Relaxed surfaces of BiSbTe3 (P2/m)

Miller indices refer to the conventional cell with roughly a = 7.7 Å, b = 4.4 Å, c = 11.4 Å, beta = 102.9°. A slab's termination, or an adsorbate's site, needn't be the most stable one. Unless it was free, the lattice is the bulk crystal's, which may come from another functional.

A (001) slab (4 Bi, 4 Sb and 12 Te atoms), relaxed in r2SCAN+rVV10:
20
Lattice="4.3715 0 0 0 7.5756 0 0 0 32.2273" pbc="T T F"
Te 2.186 6.404 7.243
Te 0 2.459 7.29
Bi 0 5.07 8.926
Sb 2.186 1.259 8.963
Te 0 0.009 10.944
Te 2.186 3.805 10.951
Sb 2.186 6.339 12.921
Bi 0 2.528 12.96
Te 0 5.13 14.602
Te 2.186 1.202 14.664
Te 2.186 3.875 17.563
Te 0 7.522 17.625
Bi 0 2.548 19.267
Sb 2.186 6.313 19.307
Te 2.186 1.271 21.276
Te 0 5.067 21.283
Bi 0 0.007 23.301
Sb 2.186 3.817 23.264
Te 0 2.617 24.937
Te 2.186 6.248 24.984

A (001) slab (6 Bi, 6 Sb and 18 Te atoms), relaxed in r2SCAN+rVV10 with the first 10 atoms held:
30
Lattice="4.3715 0 0 0 7.5756 0 0 0 42.453" pbc="T T F"
Te 2.186 3.884 17.456
Te 0 7.539 17.525
Bi 0 2.564 19.192
Sb 2.186 6.33 19.232
Te 2.186 1.289 21.226
Te 0 5.076 21.226
Sb 2.186 3.823 23.221
Bi 0 0.013 23.261
Te 0 2.614 24.928
Te 2.186 6.269 24.997
Te 0 2.483 7.208
Te 2.186 6.43 7.164
Bi 0 5.094 8.849
Sb 2.186 1.282 8.88
Te 0 0.033 10.863
Te 2.186 3.825 10.868
Sb 2.186 6.362 12.838
Bi 0 2.551 12.881
Te 0 5.154 14.521
Te 2.186 1.223 14.585
Te 2.186 1.355 27.868
Te 0 4.999 27.932
Bi 0 0.026 29.571
Sb 2.186 3.791 29.615
Te 0 2.544 31.59
Te 2.186 6.327 31.585
Sb 2.186 1.295 33.573
Bi 0 5.059 33.604
Te 0 0.094 35.244
Te 2.186 3.723 35.289
